Relaxed structures from a DFT study of these cases:
- interstitial C in TaSi2 (P6222)
- off-center C on Ta's site in TaSi2 (P6222)
- C on Si's site in TaSi2 (P6222)

They can include metastable forms and reference structures, such as a clean host or a free molecule. Learned potentials proposed many of the starting structures, and made any amorphous part.

A periodic cell (CSi162Ta81), relaxed in r2SCAN:
244
Lattice="14.3266 0 0 -7.1633 12.4072 0 0 0 19.6811" pbc="T T T"
Ta -1.194 2.068 1.044
Si 1.153 0.641 1.065
Si 5.915 0.656 1.095
Si 10.673 0.656 1.059
Ta 3.587 2.067 1.089
Ta 8.352 2.069 1.089
Si 1.266 3.48 1.059
Si 6.024 3.48 1.095
Si 10.785 3.495 1.065
Si -1.272 4.797 1.064
Si 3.525 4.792 1.091
Si 8.291 4.792 1.088
Ta 1.19 6.203 1.084
Ta 5.965 6.201 1.092
Ta 10.735 6.208 1.08
Si -1.136 7.622 1.088
Si 3.64 7.617 1.09
Si 8.411 7.617 1.089
Si -3.635 8.926 1.089
Si 1.136 8.926 1.09
Si 5.911 8.921 1.088
Ta -5.96 10.335 1.08
Ta -1.189 10.342 1.092
Ta 3.586 10.34 1.084
Si 6.047 11.746 1.064
Si -3.515 11.751 1.088
Si 1.251 11.751 1.091
Si 0.038 1.322 3.176
Si 11.901 2.814 3.176
Ta 0.016 4.168 3.199
Ta 4.759 12.375 3.199
Ta 7.174 0.007 3.284
Si 4.769 1.312 3.281
Si 9.562 1.315 3.28
Si 2.377 2.82 3.28
Si 7.169 2.824 3.281
Ta 4.765 4.129 3.284
Ta 9.547 4.15 3.268
Si 7.161 5.447 3.278
Si -2.394 5.492 3.263
Si 2.388 5.451 3.274
Si 0.001 6.969 3.273
Si 4.772 6.954 3.279
Si 9.546 6.96 3.278
Ta -2.387 8.275 3.279
Ta 2.388 8.271 3.277
Ta 7.163 8.267 3.279
Si -4.771 9.583 3.278
Si 0.003 9.589 3.279
Si 4.775 9.574 3.273
Si -2.385 11.096 3.278
Si 2.387 11.091 3.274
Si 7.169 11.051 3.263
Ta -4.772 12.393 3.268
Si 13.294 0.422 5.242
Si -1.355 3.714 5.242
Si 3.637 0.647 5.464
Si 8.445 0.662 5.465
Ta 1.083 2.065 5.454
Ta 5.969 2.068 5.459
Ta 10.856 2.071 5.454
Si 3.494 3.473 5.465
Si 8.302 3.489 5.464
Si 1.215 4.792 5.467
Si 6.023 4.783 5.466
Si 10.761 4.807 5.481
Ta -1.201 6.233 5.48
Ta 3.573 6.195 5.467
Ta 8.349 6.206 5.47
Si -3.643 7.623 5.47
Si 1.138 7.622 5.467
Si 5.908 7.598 5.466
Si -1.132 8.944 5.466
Si 3.637 8.921 5.467
Si 8.419 8.92 5.47
Ta -3.574 10.337 5.47
Ta 1.203 10.348 5.467
Ta 5.976 10.31 5.48
Si -5.985 11.736 5.481
Si -1.248 11.76 5.466
Si 3.561 11.751 5.467
C -1.194 2.068 5.861
Ta 3.583 2.066 7.65
Ta 8.356 2.069 7.65
Si 1.128 0.645 7.684
Si 5.921 0.666 7.652
Si 10.691 0.651 7.673
Si 1.248 3.485 7.673
Si 6.018 3.47 7.652
Si 10.81 3.491 7.684
Si -1.259 4.818 7.684
Si 3.517 4.79 7.655
Si 8.291 4.79 7.657
Ta 1.196 6.214 7.657
Ta 5.962 6.196 7.654
Ta 10.737 6.213 7.664
Si -1.129 7.629 7.668
Si 3.634 7.612 7.654
Si 8.413 7.614 7.659
Si -3.637 8.928 7.659
Si 1.141 8.931 7.654
Si 5.905 8.914 7.668
Ta -5.962 10.33 7.664
Ta -1.187 10.347 7.654
Ta 3.58 10.329 7.657
Si 6.035 11.725 7.684
Si -3.516 11.753 7.657
Si 1.258 11.753 7.655
Ta -1.194 2.068 7.861
Ta 7.169 0.002 9.84
Si 4.774 1.309 9.842
Si 9.55 1.316 9.85
Si 2.388 2.82 9.85
Si 7.165 2.827 9.842
Ta 4.77 4.134 9.84
Si 2.382 5.444 9.844
Si 7.155 5.45 9.843
Si 4.774 6.959 9.843
Ta -2.388 8.272 9.849
Ta 2.388 8.271 9.844
Ta 7.163 8.271 9.849
Si 0.002 9.584 9.843
Si -2.38 11.093 9.843
Si 2.393 11.099 9.844
Ta 11.944 0.018 9.866
Si 0.031 1.286 9.929
Si 11.907 2.85 9.929
Ta -0.006 4.118 9.866
Ta 9.544 4.153 9.851
Si -2.39 5.466 9.856
Si 0.001 6.96 9.85
Si 9.548 6.959 9.851
Si -4.772 9.583 9.851
Si 4.774 9.583 9.85
Si 7.165 11.077 9.856
Ta -4.768 12.389 9.851
Si 3.644 0.655 12.032
Si 8.41 0.656 12.03
Ta 5.969 2.068 12.029
Si 3.528 3.479 12.03
Si 8.295 3.481 12.032
Si 1.253 4.792 12.037
Si 6.023 4.791 12.028
Si 10.798 4.798 12.039
Ta -1.196 6.21 12.04
Ta 3.578 6.203 12.028
Ta 8.354 6.203 12.03
Si -3.641 7.618 12.034
Si 1.138 7.615 12.029
Si 5.908 7.613 12.03
Si -1.132 8.93 12.03
Si 3.638 8.928 12.029
Si 8.416 8.925 12.034
Ta -3.579 10.34 12.03
Ta 1.197 10.339 12.028
Ta 5.972 10.333 12.04
Si -6.023 11.745 12.039
Si -1.248 11.752 12.028
Si 3.523 11.751 12.037
Si 13.185 0.645 12.059
Ta 1.209 2.069 12.056
Ta 10.73 2.067 12.056
Si -1.246 3.49 12.059
Si 1.136 0.649 14.222
Si 10.684 0.65 14.223
Si 5.911 0.656 14.214
Ta -1.194 2.068 14.224
Ta 3.582 2.068 14.216
Ta 8.357 2.068 14.216
Si 1.255 3.486 14.223
Si 6.027 3.48 14.214
Si 10.802 3.486 14.222
Si -1.254 4.797 14.221
Si 3.525 4.792 14.215
Si 8.296 4.792 14.216
Ta -3.583 6.208 14.219
Ta 1.195 6.206 14.216
Ta 5.967 6.202 14.215
Si -1.134 7.622 14.217
Si 3.639 7.614 14.214
Si 8.414 7.613 14.217
Si -3.639 8.93 14.217
Si 1.136 8.929 14.214
Si 5.91 8.921 14.217
Ta -1.192 10.341 14.215
Ta 3.58 10.337 14.216
Ta 8.358 10.335 14.219
Si 6.029 11.746 14.221
Si -3.52 11.751 14.216
Si 1.25 11.751 14.215
Ta 7.163 0 16.4
Ta 11.938 -0.001 16.397
Si 0.003 1.31 16.398
Si 4.778 1.312 16.401
Si 9.547 1.311 16.399
Si 2.392 2.825 16.399
Si 7.161 2.824 16.401
Si 11.936 2.825 16.398
Ta 0.001 4.137 16.397
Ta 4.776 4.135 16.4
Ta 9.547 4.137 16.399
Si 2.39 5.448 16.399
Si 7.161 5.447 16.4
Si -2.388 5.452 16.399
Si 0.001 6.963 16.398
Si 4.775 6.958 16.4
Si 9.549 6.961 16.4
Ta -2.387 8.273 16.4
Ta 2.388 8.271 16.399
Ta 7.162 8.27 16.4
Si -4.774 9.582 16.4
Si 0.001 9.585 16.4
Si 4.775 9.58 16.398
Si -2.385 11.096 16.4
Si 2.386 11.095 16.399
Si 7.164 11.091 16.399
Ta -4.771 12.406 16.399
Si 13.193 0.646 18.568
Si 3.641 0.655 18.584
Si 8.414 0.656 18.585
Ta 1.196 2.064 18.576
Ta 5.969 2.068 18.588
Ta 10.743 2.071 18.576
Si -1.255 3.49 18.568
Si 3.525 3.48 18.585
Si 8.297 3.481 18.584
Si 1.251 4.795 18.579
Si 6.026 4.79 18.586
Si 10.797 4.8 18.573
Ta -1.196 6.212 18.579
Ta 3.58 6.203 18.586
Ta 8.356 6.204 18.584
Si -3.64 7.62 18.582
Si 1.136 7.619 18.584
Si 5.911 7.611 18.586
Si -1.135 8.932 18.586
Si 3.639 8.924 18.584
Si 8.415 8.923 18.582
Ta -3.58 10.339 18.584
Ta 1.195 10.34 18.586
Ta 5.971 10.33 18.579
Si -6.022 11.743 18.573
Si 3.525 11.747 18.579
Si -1.25 11.753 18.586

A periodic cell (CSi162Ta81), relaxed in r2SCAN:
244
Lattice="14.3266 0 0 -7.1633 12.4072 0 0 0 19.6811" pbc="T T T"
C 0 0 0
Si 5.914 0.658 1.094
Si 10.684 0.656 1.094
Ta -1.168 2.081 1.106
Ta 3.583 2.072 1.092
Ta 8.351 2.063 1.096
Si 1.252 3.525 1.089
Si 6.024 3.475 1.093
Si 10.818 3.479 1.098
Si -1.252 4.802 1.1
Si 3.532 4.799 1.096
Si 8.3 4.783 1.095
Ta -3.582 6.204 1.09
Ta 1.198 6.215 1.093
Ta 5.965 6.192 1.093
Si -1.137 7.624 1.095
Si 3.632 7.608 1.096
Si 8.415 7.605 1.1
Si -3.655 8.928 1.098
Si 1.139 8.932 1.093
Si 5.912 8.882 1.089
Ta -1.188 10.344 1.096
Ta 3.58 10.335 1.092
Ta 8.332 10.326 1.106
Si 1.249 11.749 1.094
Si -3.521 11.751 1.094
Si 1.23 0.921 1.26
Si 5.933 11.486 1.26
Ta 7.163 0 3.277
Ta 11.944 0.025 3.287
Si -0.033 1.326 3.324
Si 4.77 1.305 3.28
Si 9.55 1.316 3.28
Si 2.39 2.843 3.292
Si 7.161 2.822 3.28
Si 11.942 2.836 3.279
Ta -0.004 4.143 3.284
Ta 4.772 4.135 3.282
Ta 9.554 4.133 3.28
Si 7.164 5.442 3.281
Si -2.389 5.453 3.283
Si 2.384 5.455 3.282
Si -0.001 6.965 3.281
Si 4.779 6.953 3.282
Si 9.553 6.954 3.283
Ta -2.391 8.275 3.28
Ta 2.391 8.273 3.282
Ta 7.167 8.264 3.284
Si -4.778 9.571 3.279
Si 0.002 9.585 3.28
Si 4.774 9.564 3.292
Si -2.387 11.091 3.28
Si 2.393 11.102 3.28
Si 7.197 11.081 3.324
Ta -4.781 12.382 3.287
Si 13.187 0.648 5.493
Si 3.64 0.659 5.471
Si 8.415 0.657 5.466
Ta 1.192 2.069 5.47
Ta 5.967 2.067 5.466
Ta 10.748 2.067 5.466
Si -1.252 3.482 5.472
Si 3.527 3.48 5.473
Si 8.299 3.479 5.467
Si 1.252 4.794 5.471
Si 6.027 4.791 5.468
Si 10.803 4.792 5.468
Ta -1.192 6.204 5.467
Ta 3.582 6.204 5.467
Ta 8.355 6.203 5.467
Si -3.64 7.615 5.468
Si 1.136 7.616 5.468
Si 5.912 7.614 5.471
Si -1.136 8.928 5.467
Si 3.637 8.927 5.473
Si 8.416 8.925 5.472
Ta -3.585 10.34 5.466
Ta 1.196 10.34 5.466
Ta 5.971 10.338 5.47
Si 3.523 11.748 5.471
Si -6.023 11.759 5.493
Si -1.252 11.75 5.466
Si 1.137 0.661 7.662
Si 5.911 0.656 7.653
Si 10.687 0.657 7.655
Ta -1.194 2.07 7.659
Ta 3.581 2.068 7.656
Ta 8.358 2.067 7.653
Si 1.251 3.482 7.656
Si 6.028 3.478 7.654
Si 10.803 3.48 7.654
Si -1.252 4.794 7.655
Si 3.523 4.793 7.656
Si 8.299 4.791 7.654
Ta -3.582 6.204 7.654
Ta 1.194 6.205 7.655
Ta 5.969 6.202 7.655
Si -1.136 7.616 7.654
Si 3.64 7.614 7.656
Si 8.415 7.613 7.655
Si -3.639 8.927 7.654
Si 1.136 8.929 7.654
Si 5.912 8.926 7.656
Ta -5.969 10.337 7.659
Ta -1.195 10.34 7.653
Ta 3.582 10.339 7.656
Si 6.026 11.746 7.662
Si -3.524 11.75 7.655
Si 1.252 11.752 7.653
Ta 2.389 0 9.841
Ta 7.163 0 9.841
Ta 11.937 0 9.841
Si 0 1.313 9.841
Si 4.777 1.311 9.84
Si 9.55 1.311 9.841
Si 2.388 2.827 9.84
Si 7.163 2.823 9.841
Si 11.938 2.827 9.841
Ta 0 4.138 9.841
Ta 4.776 4.135 9.841
Ta 9.551 4.135 9.84
Si -2.388 5.448 9.84
Si 2.388 5.448 9.841
Si 7.163 5.446 9.841
Si 0 6.962 9.841
Si 4.775 6.959 9.841
Si 9.551 6.959 9.84
Ta -2.388 8.272 9.84
Ta 2.388 8.272 9.841
Ta 7.163 8.269 9.841
Si -4.775 9.581 9.841
Si 0 9.585 9.841
Si 4.775 9.581 9.84
Si -2.387 11.096 9.841
Si 2.387 11.096 9.84
Si 7.163 11.094 9.841
Si 3.64 0.657 12.026
Si 8.415 0.656 12.028
Si 13.19 0.661 12.019
Ta 1.194 2.07 12.022
Ta 5.968 2.067 12.028
Ta 10.745 2.068 12.025
Si -1.251 3.482 12.025
Si 3.524 3.48 12.027
Si 8.299 3.478 12.027
Si 1.252 4.794 12.026
Si 6.027 4.791 12.027
Si 10.803 4.793 12.025
Ta -1.194 6.205 12.026
Ta 3.582 6.204 12.027
Ta 8.357 6.202 12.026
Si -3.64 7.614 12.025
Si 1.136 7.616 12.027
Si 5.911 7.613 12.026
Si -1.136 8.929 12.027
Si 3.639 8.927 12.027
Si 8.414 8.926 12.025
Ta -3.582 10.339 12.025
Ta 1.195 10.34 12.028
Ta 5.969 10.337 12.022
Si -6.026 11.746 12.019
Si -1.252 11.752 12.028
Si 3.524 11.75 12.026
Si 1.14 0.648 14.188
Si 5.912 0.657 14.215
Si 10.687 0.659 14.21
Ta -1.192 2.069 14.211
Ta 3.579 2.067 14.215
Ta 8.36 2.067 14.216
Si 1.252 3.482 14.209
Si 6.027 3.479 14.215
Si 10.8 3.48 14.208
Si -1.252 4.794 14.21
Si 3.523 4.792 14.213
Si 8.3 4.791 14.214
Ta -3.582 6.204 14.214
Ta 1.192 6.204 14.214
Ta 5.971 6.203 14.214
Si -1.136 7.616 14.214
Si 3.64 7.615 14.213
Si 8.415 7.614 14.21
Si -3.637 8.927 14.208
Si 1.136 8.928 14.215
Si 5.911 8.925 14.209
Ta -1.196 10.34 14.216
Ta 3.585 10.34 14.215
Ta 8.355 10.338 14.211
Si -3.523 11.748 14.21
Si 1.252 11.75 14.215
Si 6.023 11.759 14.188
Ta 2.383 0.025 16.394
Ta 7.163 0 16.404
Si 0.033 1.326 16.357
Si 4.777 1.316 16.401
Si 9.557 1.305 16.401
Si 2.385 2.836 16.402
Si 7.165 2.822 16.401
Si 11.937 2.843 16.389
Ta 0.004 4.143 16.397
Ta 4.772 4.133 16.401
Ta 9.554 4.135 16.399
Si 7.162 5.442 16.4
Si -2.384 5.455 16.399
Si 2.389 5.453 16.398
Si 0.001 6.965 16.4
Si 4.774 6.954 16.398
Si 9.548 6.953 16.399
Ta -2.391 8.273 16.399
Ta 2.391 8.275 16.401
Ta 7.159 8.264 16.397
Si -4.774 9.564 16.389
Si -0.002 9.585 16.401
Si 4.778 9.571 16.402
Si -2.393 11.102 16.401
Si 2.387 11.091 16.401
Si 7.13 11.081 16.357
Ta 4.781 12.382 16.394
Si 13.096 0.921 18.421
Si -5.933 11.486 18.421
Si 3.642 0.656 18.587
Si 8.413 0.658 18.587
Ta 1.168 2.081 18.575
Ta 5.976 2.063 18.585
Ta 10.744 2.072 18.589
Si -1.252 3.525 18.592
Si 3.508 3.479 18.583
Si 8.303 3.475 18.588
Si 1.252 4.802 18.581
Si 6.027 4.783 18.586
Si 10.795 4.799 18.585
Ta -1.198 6.215 18.588
Ta 3.582 6.204 18.591
Ta 8.361 6.192 18.588
Si -3.632 7.608 18.585
Si 1.137 7.624 18.586
Si 5.912 7.605 18.581
Si -1.139 8.932 18.588
Si 3.655 8.928 18.583
Si 8.415 8.882 18.592
Ta -3.58 10.335 18.589
Ta 1.188 10.344 18.585
Ta 5.995 10.326 18.575
Si -1.249 11.749 18.587
Si 3.521 11.751 18.587

A periodic cell (CSi162Ta80), relaxed in r2SCAN:
243
Lattice="14.3266 0 0 -7.1633 12.4072 0 0 0 19.6811" pbc="T T T"
Si 1.091 0.603 1.063
Si 5.901 0.651 1.096
Si 10.625 0.67 1.076
Ta 3.574 2.07 1.099
Ta 8.334 2.06 1.094
Si 10.87 3.446 1.085
Si 1.23 3.476 1.093
Si 6.022 3.47 1.091
Si -1.267 4.708 1.111
Si 3.505 4.777 1.091
Si 8.316 4.773 1.084
Ta 1.199 6.205 1.09
Ta 5.967 6.185 1.091
Ta 10.756 6.179 1.094
Si -1.135 7.59 1.104
Si 3.635 7.606 1.093
Si 8.427 7.591 1.088
Si -3.628 8.905 1.101
Si 1.137 8.921 1.095
Si 5.917 8.855 1.077
Ta -5.934 10.278 1.099
Ta -1.195 10.334 1.097
Ta 3.58 10.331 1.089
Si -3.532 11.74 1.1
Si 1.256 11.752 1.09
Si 6.051 11.454 1.174
C 13.464 0.884 1.312
Si -0.148 1.533 3.044
Ta 11.98 0.05 3.209
Si 11.986 2.782 3.242
Ta 2.362 0.029 3.262
Si 4.771 1.319 3.282
Si 9.564 1.336 3.271
Si 2.38 2.826 3.279
Si 7.164 2.82 3.281
Ta 4.783 4.136 3.278
Ta 9.563 4.128 3.272
Ta 0.009 4.154 3.309
Si 2.397 5.45 3.278
Si 7.175 5.436 3.276
Si -2.379 5.455 3.288
Si 0.005 6.959 3.282
Si 4.783 6.953 3.28
Si 9.562 6.951 3.285
Ta -2.379 8.269 3.289
Ta 2.398 8.279 3.282
Ta 7.175 8.259 3.279
Si -4.763 9.572 3.29
Si 0.004 9.586 3.28
Si 4.796 9.573 3.278
Si -2.4 11.102 3.28
Si 2.405 11.114 3.272
Si 7.202 11.07 3.315
Ta -0.001 12.402 3.28
Si 13.218 0.672 5.428
Si 3.633 0.656 5.462
Si 8.422 0.658 5.462
Ta 1.2 2.066 5.466
Ta 5.974 2.067 5.468
Ta 10.742 2.077 5.47
Si -1.258 3.482 5.466
Si 3.527 3.482 5.46
Si 8.309 3.479 5.465
Si 1.259 4.794 5.474
Si 6.03 4.791 5.467
Si 10.809 4.789 5.467
Ta -1.191 6.211 5.478
Ta 3.586 6.209 5.469
Ta 8.363 6.2 5.467
Si -3.637 7.618 5.471
Si 1.142 7.618 5.466
Si 5.919 7.613 5.468
Si -1.128 8.931 5.469
Si 3.647 8.931 5.466
Si 8.416 8.925 5.468
Ta -3.584 10.342 5.47
Ta 1.21 10.343 5.459
Ta 5.977 10.333 5.473
Si -6.029 11.779 5.46
Si -1.252 11.752 5.465
Si 3.552 11.765 5.462
Si 10.692 0.662 7.65
Ta 3.579 2.072 7.649
Si 1.25 3.477 7.647
Ta -5.971 10.343 7.647
Ta 3.586 10.345 7.65
Si 1.257 11.754 7.65
Si 6.026 11.767 7.641
Si 1.136 0.664 7.653
Si 5.913 0.656 7.652
Ta 8.36 2.069 7.653
Ta 13.131 2.067 7.659
Si 6.029 3.48 7.653
Si 10.805 3.483 7.656
Si -1.25 4.787 7.652
Si 3.525 4.791 7.652
Si 8.301 4.791 7.654
Ta -3.579 6.207 7.656
Ta 1.195 6.208 7.654
Ta 5.97 6.204 7.655
Si -1.134 7.622 7.659
Si 3.643 7.619 7.655
Si 8.417 7.616 7.656
Si -3.639 8.93 7.655
Si 1.142 8.933 7.652
Si 5.913 8.929 7.654
Ta -1.191 10.344 7.654
Si -3.524 11.754 7.655
Ta 2.387 0 9.84
Ta 7.164 0 9.839
Ta 11.939 0.002 9.839
Si 0.001 1.313 9.841
Si 4.773 1.313 9.839
Si 9.552 1.313 9.839
Si 2.387 2.825 9.838
Si 7.164 2.824 9.839
Si 11.938 2.825 9.841
Ta 0.002 4.137 9.838
Ta 4.777 4.136 9.84
Ta 9.551 4.137 9.841
Si -2.387 5.449 9.841
Si 2.389 5.448 9.84
Si 7.164 5.448 9.84
Si 0 6.96 9.841
Si 4.775 6.962 9.839
Si 9.552 6.961 9.841
Ta -2.388 8.274 9.843
Ta 2.389 8.274 9.841
Ta 7.164 8.273 9.841
Si -4.778 9.587 9.84
Si 0.001 9.585 9.841
Si 4.777 9.587 9.839
Si -2.39 11.096 9.84
Si 2.388 11.097 9.839
Si 7.162 11.097 9.837
Si 3.637 0.654 12.028
Si 8.415 0.655 12.027
Si 13.193 0.652 12.026
Ta 1.193 2.068 12.03
Ta 5.968 2.067 12.025
Ta 10.746 2.066 12.029
Si -1.252 3.484 12.024
Si 3.523 3.48 12.027
Si 8.3 3.479 12.026
Si 1.251 4.792 12.028
Si 6.027 4.791 12.026
Si 10.801 4.791 12.03
Ta -1.194 6.205 12.027
Ta 3.581 6.205 12.026
Ta 8.356 6.204 12.026
Si -3.64 7.616 12.03
Si 1.136 7.617 12.027
Si 5.911 7.617 12.027
Si -1.136 8.928 12.029
Si 3.64 8.931 12.027
Si 8.414 8.931 12.031
Ta -3.583 10.339 12.029
Ta 1.193 10.34 12.026
Ta 5.97 10.34 12.027
Si -6.028 11.754 12.035
Si -1.252 11.752 12.028
Si 3.522 11.753 12.029
Si 1.123 0.669 14.238
Si 5.908 0.656 14.214
Si 10.696 0.656 14.225
Ta -1.192 2.072 14.199
Ta 3.579 2.066 14.213
Ta 8.357 2.067 14.214
Si 1.247 3.481 14.215
Si 6.025 3.477 14.213
Si 10.81 3.473 14.22
Si -1.253 4.791 14.212
Si 3.52 4.792 14.213
Si 8.298 4.79 14.21
Ta 1.194 6.206 14.212
Ta 5.966 6.203 14.212
Ta 10.743 6.201 14.217
Si -1.136 7.613 14.216
Si 3.639 7.615 14.212
Si 8.414 7.614 14.213
Si -3.642 8.927 14.217
Si 1.134 8.928 14.214
Si 5.912 8.93 14.212
Ta -1.197 10.34 14.215
Ta 3.579 10.345 14.219
Ta 8.353 10.341 14.227
Si -3.532 11.748 14.218
Si 1.253 11.749 14.217
Si 6.02 11.753 14.22
Si -0.036 1.302 16.428
Si 4.768 1.306 16.402
Si 9.546 1.301 16.395
Si 2.383 2.823 16.394
Si 7.158 2.816 16.4
Si 11.957 2.81 16.414
Ta -0.003 4.138 16.4
Ta 4.774 4.132 16.398
Ta 9.548 4.132 16.394
Si -2.385 5.433 16.405
Si 2.385 5.446 16.402
Si 7.161 5.44 16.397
Si -0.005 6.948 16.404
Si 4.772 6.956 16.396
Si 9.548 6.956 16.399
Ta -2.388 8.26 16.402
Ta 2.383 8.265 16.399
Ta 7.161 8.272 16.396
Si -4.778 9.578 16.408
Si -0.005 9.577 16.401
Si 4.776 9.578 16.395
Si -2.395 11.09 16.404
Si 2.388 11.096 16.412
Si 7.141 11.122 16.423
Ta -4.783 12.401 16.414
Ta -0.011 12.401 16.4
Ta 4.78 12.404 16.407
Ta 1.223 2.078 18.547
Si 3.626 0.647 18.596
Si 8.406 0.642 18.589
Ta 5.963 2.058 18.59
Ta 10.713 2.07 18.561
Si -1.208 3.399 18.634
Si 3.525 3.481 18.594
Si 8.299 3.472 18.587
Si 1.249 4.781 18.593
Si 6.025 4.785 18.584
Si 10.794 4.782 18.584
Ta -1.188 6.178 18.602
Ta 3.583 6.205 18.585
Ta 8.357 6.192 18.58
Si -3.639 7.601 18.584
Si 1.138 7.609 18.588
Si 5.909 7.608 18.577
Si -1.137 8.911 18.593
Si 3.631 8.927 18.586
Si 8.413 8.912 18.581
Ta -3.587 10.327 18.594
Ta 1.187 10.329 18.586
Ta 5.949 10.333 18.586
Si -6.079 11.742 18.599
Si -1.257 11.741 18.591
Si 3.56 11.762 18.59
Si 13.106 1.019 19.106
